Relaxed structures from a DFT study of these cases:
- bis(ethylcyclopentadienyl)ruthenium adsorbed on a full inhibitor layer of methanethiol (bound by MeSH → CH3S* + ½ H2; 6.3 per nm²) on bare Ru(0001)
- the reaction Ru(EtCp)2 → C14H17Ru* + H* (by C-H scission; Ru(EtCp)2 = bis(ethylcyclopentadienyl)ruthenium) at a full inhibitor layer of methanethiol (bound by MeSH → CH3S* + ½ H2; 6.3 per nm²) on bare Ru(0001)
- the reaction [CH3S]* + Ru(EtCp)2 → EtCp* + [CH3S]Ru(EtCp) (Ru(EtCp)2 = bis(ethylcyclopentadienyl)ruthenium) at a full inhibitor layer of methanethiol (bound by MeSH → CH3S* + ½ H2; 6.3 per nm²) on bare Ru(0001)
- bis(ethylcyclopentadienyl)ruthenium adsorbed on a full inhibitor layer of methanethiol (bound by MeSH → CH3S* + ½ H2; 6.3 per nm²), less one molecule per cell, on bare Ru(0001)
- the reaction Ru(EtCp)2 → C14H17Ru* + H* (by C-H scission; Ru(EtCp)2 = bis(ethylcyclopentadienyl)ruthenium) at a full inhibitor layer of methanethiol (bound by MeSH → CH3S* + ½ H2; 6.3 per nm²), less one molecule per cell, on bare Ru(0001)
- the reaction [CH3S]* + Ru(EtCp)2 → EtCp* + [CH3S]Ru(EtCp) (Ru(EtCp)2 = bis(ethylcyclopentadienyl)ruthenium) at a full inhibitor layer of methanethiol (bound by MeSH → CH3S* + ½ H2; 6.3 per nm²), less one molecule per cell, on bare Ru(0001)

They can include metastable forms and reference structures, such as a clean host or a free molecule. Learned potentials proposed many of the starting structures, and made any amorphous part.

A slab (C23H45Ru101S9), relaxed in r2SCAN+rVV10 with the first 50 atoms held:
178
Lattice="13.485 0 0 -6.7425 11.6784 0 0 0 30" pbc="T T F"
Ru 0 1.557 6
Ru 2.697 1.557 6
Ru 5.394 1.557 6
Ru 8.091 1.557 6
Ru 10.788 1.557 6
Ru -1.349 3.893 6
Ru 1.348 3.893 6
Ru 4.045 3.893 6
Ru 6.742 3.893 6
Ru 9.439 3.893 6
Ru -2.697 6.229 6
Ru 0 6.229 6
Ru 2.697 6.229 6
Ru 5.394 6.229 6
Ru 8.091 6.229 6
Ru -4.046 8.564 6
Ru -1.349 8.564 6
Ru 1.348 8.564 6
Ru 4.045 8.564 6
Ru 6.742 8.564 6
Ru -5.394 10.9 6
Ru -2.697 10.9 6
Ru 0 10.9 6
Ru 2.697 10.9 6
Ru 5.394 10.9 6
Ru 1.348 0.779 8.126
Ru 4.045 0.779 8.126
Ru 6.742 0.779 8.126
Ru 9.439 0.779 8.126
Ru 12.136 0.779 8.126
Ru 0 3.114 8.126
Ru 2.697 3.114 8.126
Ru 5.394 3.114 8.126
Ru 8.091 3.114 8.126
Ru 10.788 3.114 8.126
Ru -1.349 5.45 8.126
Ru 1.348 5.45 8.126
Ru 4.045 5.45 8.126
Ru 6.742 5.45 8.126
Ru 9.439 5.45 8.126
Ru -2.697 7.786 8.126
Ru 0 7.786 8.126
Ru 2.697 7.786 8.126
Ru 5.394 7.786 8.126
Ru 8.091 7.786 8.126
Ru -4.046 10.121 8.126
Ru -1.349 10.121 8.126
Ru 1.348 10.121 8.126
Ru 4.045 10.121 8.126
Ru 6.742 10.121 8.126
Ru 0.009 1.557 10.231
Ru 5.383 1.56 10.227
Ru 8.086 1.566 10.233
Ru 10.781 1.553 10.223
Ru -1.327 3.882 10.234
Ru 6.739 3.89 10.236
Ru 9.44 3.897 10.226
Ru 0.013 6.219 10.244
Ru 2.698 6.22 10.248
Ru 5.396 6.226 10.237
Ru -4.04 8.574 10.217
Ru 1.339 8.574 10.25
Ru 4.057 8.566 10.216
Ru 0.002 10.894 10.24
Ru 2.697 10.898 10.225
Ru 5.397 10.895 10.237
Ru 2.703 1.573 10.283
Ru 1.356 3.878 10.29
Ru 4.024 3.885 10.26
Ru -2.694 6.233 10.262
Ru 8.109 6.238 10.259
Ru -1.372 8.551 10.272
Ru 6.749 8.555 10.255
Ru -5.399 10.918 10.257
Ru -2.707 10.896 10.257
Ru 4.063 0.816 12.348
Ru 6.712 0.784 12.284
Ru 9.439 0.782 12.293
Ru 12.132 0.78 12.281
Ru -0.012 3.127 12.324
Ru 5.393 3.15 12.305
Ru 8.104 3.095 12.301
Ru 10.791 3.11 12.27
Ru -1.32 5.445 12.29
Ru 6.742 5.427 12.309
Ru 9.426 5.431 12.322
Ru 1.381 5.494 12.343
Ru 4.055 5.451 12.304
Ru 0.014 7.807 12.288
Ru 2.697 7.782 12.263
Ru 5.41 7.807 12.305
Ru 8.081 7.762 12.31
Ru -4.07 10.126 12.327
Ru 1.337 10.111 12.321
Ru 4.025 10.128 12.29
Ru 6.705 10.06 12.336
Ru -1.302 10.152 12.323
Ru 1.315 0.783 12.368
Ru 2.69 3.172 12.481
Ru -2.656 7.754 12.525
H -4.12 11.676 13.343
S 9.498 3.737 14.044
S 2.708 10.933 14.028
S -0.126 1.324 14.116
S -4.046 8.716 14.071
S -1.194 11.645 14.104
S 5.676 4.505 14.172
S -1.385 6.723 14.172
S 2.352 6.652 14.222
S 5.725 8.97 14.294
C 2.471 3.233 14.625
H 7.098 2.702 14.923
H 0.704 4.563 15.01
H 0.711 8.311 14.974
H 7.229 7.251 15.223
H 3.911 1.671 15.313
C 6.523 3.468 15.436
C 1.38 3.801 15.378
H 6.144 11.053 15.433
C 3.047 2.28 15.536
H -3.325 6.135 15.523
C 1.418 7.643 15.461
C -0.07 0.303 15.641
C 6.689 8.115 15.609
H -2.299 9.267 15.632
H 9.238 2.061 15.745
H 10.888 2.748 15.733
C 9.824 2.977 15.692
C -2.252 6.189 15.707
C -3.385 9.264 15.703
H 0.103 10.562 15.809
C 3.199 10.881 15.791
C -0.465 11.492 15.787
H 0.977 0.116 15.869
H -3.758 10.275 15.87
H 10.615 0.04 15.967
H 6.928 0.667 15.969
H 5.723 3.039 16.039
H 7.169 4.1 16.046
H -1.857 5.204 15.956
H 2.148 8.23 16.017
H 3.728 9.942 15.956
H 0.906 6.948 16.129
H 7.379 8.829 16.06
H 5.954 7.804 16.353
H 2.313 10.961 16.419
H 12.947 0.855 16.455
H 9.54 3.667 16.486
H -2.017 6.897 16.501
H -3.731 8.588 16.484
H -1.275 11.468 16.517
C 1.174 3.103 16.614
H 5.631 5.595 16.553
C 2.237 2.144 16.712
Ru 3.055 4.103 16.797
H 3.454 7.067 16.873
H -0.899 2.925 17.02
C 4.837 5.374 17.243
C 3.668 6.16 17.413
H 2.394 1.444 17.523
C 0.004 3.293 17.527
H -0.163 4.365 17.673
C 4.768 4.274 18.147
H 5.514 3.506 18.285
H 0.99 6.586 18.253
C 2.855 5.569 18.427
H 0.21 1.512 18.75
C 0.133 2.594 18.874
C 3.545 4.395 18.877
C 1.617 6.145 19.033
H 1.028 2.928 19.401
H -0.732 2.796 19.507
H 1.03 5.345 19.492
H 2.503 8.033 19.634
H 3.206 3.73 19.658
C 1.944 7.209 20.083
H 1.036 7.616 20.531
H 2.56 6.789 20.881

A slab (C9H27Ru100S9), relaxed in r2SCAN+rVV10 with the first 50 atoms held:
145
Lattice="13.485 0 0 -6.7425 11.6784 0 0 0 25" pbc="T T F"
Ru 0 1.557 6
Ru 2.697 1.557 6
Ru 5.394 1.557 6
Ru 8.091 1.557 6
Ru 10.788 1.557 6
Ru -1.349 3.893 6
Ru 1.348 3.893 6
Ru 4.045 3.893 6
Ru 6.742 3.893 6
Ru 9.439 3.893 6
Ru -2.697 6.229 6
Ru 0 6.229 6
Ru 2.697 6.229 6
Ru 5.394 6.229 6
Ru 8.091 6.229 6
Ru -4.046 8.564 6
Ru -1.349 8.564 6
Ru 1.348 8.564 6
Ru 4.045 8.564 6
Ru 6.742 8.564 6
Ru -5.394 10.9 6
Ru -2.697 10.9 6
Ru 0 10.9 6
Ru 2.697 10.9 6
Ru 5.394 10.9 6
Ru 1.348 0.779 8.126
Ru 4.045 0.779 8.126
Ru 6.742 0.779 8.126
Ru 9.439 0.779 8.126
Ru 12.136 0.779 8.126
Ru 0 3.114 8.126
Ru 2.697 3.114 8.126
Ru 5.394 3.114 8.126
Ru 8.091 3.114 8.126
Ru 10.788 3.114 8.126
Ru -1.349 5.45 8.126
Ru 1.348 5.45 8.126
Ru 4.045 5.45 8.126
Ru 6.742 5.45 8.126
Ru 9.439 5.45 8.126
Ru -2.697 7.786 8.126
Ru 0 7.786 8.126
Ru 2.697 7.786 8.126
Ru 5.394 7.786 8.126
Ru 8.091 7.786 8.126
Ru -4.046 10.121 8.126
Ru -1.349 10.121 8.126
Ru 1.348 10.121 8.126
Ru 4.045 10.121 8.126
Ru 6.742 10.121 8.126
Ru 0.007 1.557 10.235
Ru 5.391 1.557 10.233
Ru 8.084 1.568 10.241
Ru 10.79 1.55 10.24
Ru -1.331 3.884 10.232
Ru 6.743 3.887 10.242
Ru 9.439 3.897 10.23
Ru 0.014 6.218 10.244
Ru 5.391 6.231 10.24
Ru -4.042 8.572 10.222
Ru 4.051 8.562 10.231
Ru -5.4 10.913 10.238
Ru -2.702 10.896 10.243
Ru 0.006 10.896 10.249
Ru 2.695 10.898 10.231
Ru 5.397 10.898 10.25
Ru 2.699 1.558 10.25
Ru 1.343 3.894 10.256
Ru 4.039 3.889 10.257
Ru -2.698 6.236 10.269
Ru 2.693 6.226 10.25
Ru 8.106 6.237 10.262
Ru -1.368 8.55 10.269
Ru 1.344 8.572 10.261
Ru 6.745 8.555 10.258
Ru 1.368 0.765 12.322
Ru 4.029 0.814 12.33
Ru 6.703 0.789 12.301
Ru 9.439 0.787 12.302
Ru 12.14 0.789 12.311
Ru 0.003 3.145 12.334
Ru 2.709 3.108 12.282
Ru 5.398 3.147 12.321
Ru 8.099 3.095 12.318
Ru 10.782 3.118 12.279
Ru -1.315 5.446 12.297
Ru 4.046 5.443 12.305
Ru 6.728 5.437 12.309
Ru 9.425 5.434 12.332
Ru 0.016 7.809 12.305
Ru 2.695 7.758 12.3
Ru 5.41 7.827 12.318
Ru 8.086 7.767 12.315
Ru 1.336 10.108 12.333
Ru 4.022 10.13 12.299
Ru 6.718 10.072 12.344
Ru -4.066 10.161 12.286
Ru -1.317 10.158 12.32
Ru 1.374 5.453 12.351
Ru -2.657 7.765 12.528
S 0.013 1.527 14.016
S -4.103 8.747 14.018
S 2.705 10.94 14.028
S 9.487 3.779 14.051
S -1.283 6.812 14.112
S -1.292 11.668 14.084
S 5.597 4.563 14.165
S 2.425 6.462 14.215
S 5.725 9.026 14.316
H 7.315 7.307 15.122
H 7.1 3.073 15.328
H 1.046 8.161 15.306
H -3.014 6.097 15.631
C 1.63 7.308 15.648
C 6.576 7.97 15.57
H 9.742 2.061 15.69
C 9.911 3.137 15.723
C 6.403 3.844 15.651
H 0.186 10.757 15.726
C 0.167 1.132 15.798
C -1.961 6.35 15.756
C -3.669 9.163 15.753
H -2.604 9.391 15.77
C 3.211 10.881 15.784
C -0.568 11.543 15.766
H 0.011 0.056 15.893
H 10.965 3.347 15.899
H 4.171 11.391 15.859
H 6.629 0.822 16.021
H 5.782 7.378 16.028
H -4.253 10.045 16.014
H 1.169 1.411 16.122
H -1.396 5.481 16.091
H 3.329 9.835 16.064
H 6.922 4.644 16.182
H 0.999 6.591 16.173
H 5.614 3.423 16.275
H 2.444 7.628 16.3
H 7.035 8.617 16.319
H -0.59 1.686 16.355
H -3.911 8.33 16.411
H 2.453 11.371 16.395
H 9.285 3.612 16.478
H -1.828 7.178 16.451
H -1.356 11.294 16.477

A slab (C9H27Ru100S9), relaxed in r2SCAN+rVV10 with the first 50 atoms held:
145
Lattice="13.485 0 0 -6.7425 11.6784 0 0 0 25" pbc="T T F"
Ru 0 1.557 6
Ru 2.697 1.557 6
Ru 5.394 1.557 6
Ru 8.091 1.557 6
Ru 10.788 1.557 6
Ru -1.349 3.893 6
Ru 1.348 3.893 6
Ru 4.045 3.893 6
Ru 6.742 3.893 6
Ru 9.439 3.893 6
Ru -2.697 6.229 6
Ru 0 6.229 6
Ru 2.697 6.229 6
Ru 5.394 6.229 6
Ru 8.091 6.229 6
Ru -4.046 8.564 6
Ru -1.349 8.564 6
Ru 1.348 8.564 6
Ru 4.045 8.564 6
Ru 6.742 8.564 6
Ru -5.394 10.9 6
Ru -2.697 10.9 6
Ru 0 10.9 6
Ru 2.697 10.9 6
Ru 5.394 10.9 6
Ru 1.348 0.779 8.126
Ru 4.045 0.779 8.126
Ru 6.742 0.779 8.126
Ru 9.439 0.779 8.126
Ru 12.136 0.779 8.126
Ru 0 3.114 8.126
Ru 2.697 3.114 8.126
Ru 5.394 3.114 8.126
Ru 8.091 3.114 8.126
Ru 10.788 3.114 8.126
Ru -1.349 5.45 8.126
Ru 1.348 5.45 8.126
Ru 4.045 5.45 8.126
Ru 6.742 5.45 8.126
Ru 9.439 5.45 8.126
Ru -2.697 7.786 8.126
Ru 0 7.786 8.126
Ru 2.697 7.786 8.126
Ru 5.394 7.786 8.126
Ru 8.091 7.786 8.126
Ru -4.046 10.121 8.126
Ru -1.349 10.121 8.126
Ru 1.348 10.121 8.126
Ru 4.045 10.121 8.126
Ru 6.742 10.121 8.126
Ru 10.793 1.55 10.242
Ru -0.006 1.557 10.247
Ru 2.69 1.572 10.243
Ru 5.394 1.563 10.244
Ru 8.091 1.559 10.239
Ru -1.345 3.891 10.229
Ru 6.745 3.892 10.229
Ru 9.443 3.892 10.215
Ru -2.706 6.224 10.247
Ru 2.695 6.219 10.227
Ru -1.342 8.549 10.223
Ru 4.056 8.552 10.242
Ru -5.398 10.899 10.221
Ru -2.701 10.893 10.238
Ru -0.004 10.895 10.24
Ru 2.696 10.895 10.221
Ru 1.361 3.921 10.26
Ru 4.033 3.914 10.272
Ru 0.02 6.215 10.268
Ru 5.384 6.217 10.269
Ru 8.096 6.231 10.251
Ru -4.049 8.571 10.254
Ru 1.333 8.554 10.251
Ru 6.744 8.58 10.284
Ru 5.423 10.896 10.266
Ru 4.043 0.837 12.314
Ru 6.715 0.782 12.301
Ru 9.437 0.782 12.296
Ru 12.152 0.831 12.292
Ru 1.349 0.866 12.313
Ru -0.012 3.083 12.283
Ru 2.682 3.098 12.303
Ru 5.403 3.116 12.269
Ru 8.086 3.087 12.289
Ru 10.828 3.062 12.305
Ru 6.751 5.43 12.305
Ru 9.443 5.431 12.306
Ru -1.332 5.464 12.301
Ru 8.147 7.748 12.349
Ru -2.688 7.775 12.323
Ru -0.036 7.826 12.282
Ru 2.681 7.815 12.291
Ru 5.43 7.823 12.33
Ru -4.03 10.132 12.305
Ru -1.343 10.118 12.311
Ru 1.332 10.091 12.319
Ru 4.017 10.127 12.289
Ru 1.251 5.409 12.608
Ru 4.135 5.388 12.554
Ru 6.673 10.101 12.621
S 9.456 3.727 14
S 2.727 6.384 13.999
S 2.662 10.914 14.016
S -5.253 11.084 13.991
S -1.333 11.653 14.04
S 5.672 5.145 14.342
S -3.947 7.904 14.29
S -0.336 5.29 14.384
S 5.548 8.964 14.361
H 6.493 2.867 14.823
H 0.329 7.618 14.884
H 4.751 3.041 15.176
C 5.726 3.526 15.238
H -1.386 7.316 15.208
C -0.386 6.898 15.299
H -3.105 5.884 15.39
H 8.608 6.027 15.521
C 9.553 6.568 15.563
H 7.632 8.472 15.556
H 9.439 2.048 15.69
C 9.56 3.13 15.731
C 6.573 8.315 15.74
C 2.85 6.12 15.799
H 6.372 7.246 15.828
C 2.996 10.704 15.802
C -5.374 11.289 15.801
C -1.008 11.318 15.806
H -0.115 10.695 15.854
H 2.725 5.056 15.994
H 3.009 9.634 16.011
H 3.974 11.136 16.012
H 2 0.462 16.055
H 10.542 3.394 16.123
H 3.84 6.461 16.101
H -6.414 11.492 16.053
H -1.866 10.782 16.212
H 5.887 0.585 16.328
H 8.768 3.593 16.319
H 5.957 3.765 16.28
H -0.151 6.701 16.347
H 2.071 6.701 16.285
H -5.018 10.381 16.285
H 2.215 11.209 16.37
H -3.823 7.066 16.529
H 6.251 8.838 16.642

A slab (C15H33Ru100S8), relaxed in r2SCAN+rVV10 with the first 50 atoms held:
156
Lattice="13.485 0 0 -6.7425 11.6784 0 0 0 30" pbc="T T F"
Ru 0 1.557 6
Ru 2.697 1.557 6
Ru 5.394 1.557 6
Ru 8.091 1.557 6
Ru 10.788 1.557 6
Ru -1.349 3.893 6
Ru 1.348 3.893 6
Ru 4.045 3.893 6
Ru 6.742 3.893 6
Ru 9.439 3.893 6
Ru -2.697 6.229 6
Ru 0 6.229 6
Ru 2.697 6.229 6
Ru 5.394 6.229 6
Ru 8.091 6.229 6
Ru -4.046 8.564 6
Ru -1.349 8.564 6
Ru 1.348 8.564 6
Ru 4.045 8.564 6
Ru 6.742 8.564 6
Ru -5.394 10.9 6
Ru -2.697 10.9 6
Ru 0 10.9 6
Ru 2.697 10.9 6
Ru 5.394 10.9 6
Ru 1.348 0.779 8.126
Ru 4.045 0.779 8.126
Ru 6.742 0.779 8.126
Ru 9.439 0.779 8.126
Ru 12.136 0.779 8.126
Ru 0 3.114 8.126
Ru 2.697 3.114 8.126
Ru 5.394 3.114 8.126
Ru 8.091 3.114 8.126
Ru 10.788 3.114 8.126
Ru -1.349 5.45 8.126
Ru 1.348 5.45 8.126
Ru 4.045 5.45 8.126
Ru 6.742 5.45 8.126
Ru 9.439 5.45 8.126
Ru -2.697 7.786 8.126
Ru 0 7.786 8.126
Ru 2.697 7.786 8.126
Ru 5.394 7.786 8.126
Ru 8.091 7.786 8.126
Ru -4.046 10.121 8.126
Ru -1.349 10.121 8.126
Ru 1.348 10.121 8.126
Ru 4.045 10.121 8.126
Ru 6.742 10.121 8.126
Ru 2.689 1.569 10.245
Ru 5.389 1.564 10.248
Ru 8.087 1.555 10.235
Ru -1.335 3.891 10.24
Ru 6.735 3.893 10.231
Ru 9.435 3.891 10.218
Ru 2.694 6.219 10.219
Ru -4.044 8.553 10.234
Ru -1.338 8.553 10.23
Ru 1.336 8.563 10.233
Ru 4.058 8.555 10.244
Ru -5.401 10.9 10.22
Ru -2.692 10.886 10.229
Ru -0.004 10.894 10.239
Ru 2.702 10.892 10.225
Ru 10.797 1.546 10.251
Ru -0.008 1.554 10.27
Ru 1.355 3.896 10.261
Ru 4.031 3.916 10.277
Ru -2.694 6.221 10.255
Ru 0.002 6.221 10.253
Ru 5.379 6.215 10.268
Ru 8.093 6.23 10.254
Ru 6.747 8.581 10.29
Ru 5.426 10.894 10.293
Ru 1.37 0.828 12.306
Ru 4.053 0.82 12.32
Ru 6.704 0.785 12.298
Ru 9.416 0.776 12.29
Ru 2.693 3.092 12.298
Ru 5.379 3.121 12.278
Ru 8.067 3.092 12.286
Ru 10.767 3.113 12.258
Ru 1.286 5.426 12.344
Ru 6.728 5.435 12.312
Ru 9.433 5.44 12.302
Ru -1.312 5.472 12.281
Ru -2.657 7.74 12.326
Ru 8.152 7.745 12.348
Ru -0.034 7.79 12.286
Ru 2.676 7.793 12.273
Ru 5.423 7.814 12.331
Ru -4.039 10.127 12.257
Ru -1.332 10.104 12.319
Ru 1.337 10.085 12.306
Ru 4.016 10.125 12.309
Ru 12.139 0.827 12.356
Ru -0.013 3.095 12.357
Ru 4.104 5.415 12.581
Ru 6.715 10.07 12.625
S 9.404 3.751 14.015
S 2.539 6.369 13.999
S 2.619 10.889 14.028
S -5.133 11.031 14.01
S -1.33 11.669 14.055
S -3.902 7.847 14.264
H 11.071 1.556 14.39
S 5.635 5.253 14.367
S 5.555 8.956 14.351
H -0.922 3.731 14.461
C 12.134 1.536 14.613
C -0.501 2.73 14.593
H 6.417 2.956 14.798
H 2.308 3.487 15.048
H 4.693 3.173 15.218
C 5.683 3.631 15.248
H -2.932 5.922 15.405
H 7.654 8.432 15.512
C 12.644 0.686 15.614
C 0.501 2.534 15.592
H 8.775 5.983 15.591
C -3.791 6.567 15.579
H -3.751 9.987 15.644
H 9.139 2.083 15.712
C 6.594 8.35 15.739
C -4.469 10.804 15.702
C 5.866 0.091 15.834
C 9.369 3.148 15.75
C 2.863 6.661 15.772
H 3.683 7.377 15.822
C 2.746 10.529 15.821
H 6.94 0.255 15.901
C 1.612 3.473 15.905
H 1.211 4.491 15.945
H 6.333 7.306 15.915
H 3.564 9.816 15.942
H 5.494 11.396 15.871
H 2.747 0.069 15.966
H 1.802 10.098 16.149
C 0.258 1.309 16.218
H 10.347 3.312 16.202
H 1.952 7.075 16.204
H 5.329 0.926 16.283
H 8.592 3.689 16.289
H 5.959 3.844 16.285
H 3.139 5.726 16.253
H -1.16 10.831 16.31
H -5.278 10.572 16.39
H 2.966 11.451 16.358
H -3.677 7.107 16.522
H 6.334 8.956 16.61
H 0.827 0.914 17.047
H 2.847 2.159 17.114
C 2.373 3.142 17.181
H 3.167 3.867 17.373
H 1.711 3.131 18.05

A molecule (C8H12RuS), relaxed in r2SCAN+rVV10:
22
C8H12RuS
C 2.001 -2.187 -0.87
S 2.386 -0.426 -1.111
H 0.995 -2.392 -1.233
H 2.717 -2.79 -1.426
H 2.065 -2.431 0.189
Ru 1.193 1.13 -0.144
C -0.83 1.773 -0.082
C -0.642 0.508 0.596
C -1.32 -0.789 0.3
C -1.685 -0.973 -1.168
C 0.278 0.759 1.684
C 0.627 2.154 1.668
C -0.073 2.773 0.597
H -1.444 1.934 -0.955
H -0.665 -1.601 0.631
H -2.225 -0.858 0.916
H -2.432 -0.244 -1.484
H -2.1 -1.966 -1.343
H -0.804 -0.844 -1.799
H 0.625 0.026 2.397
H 1.315 2.641 2.341
H 0.018 3.805 0.296
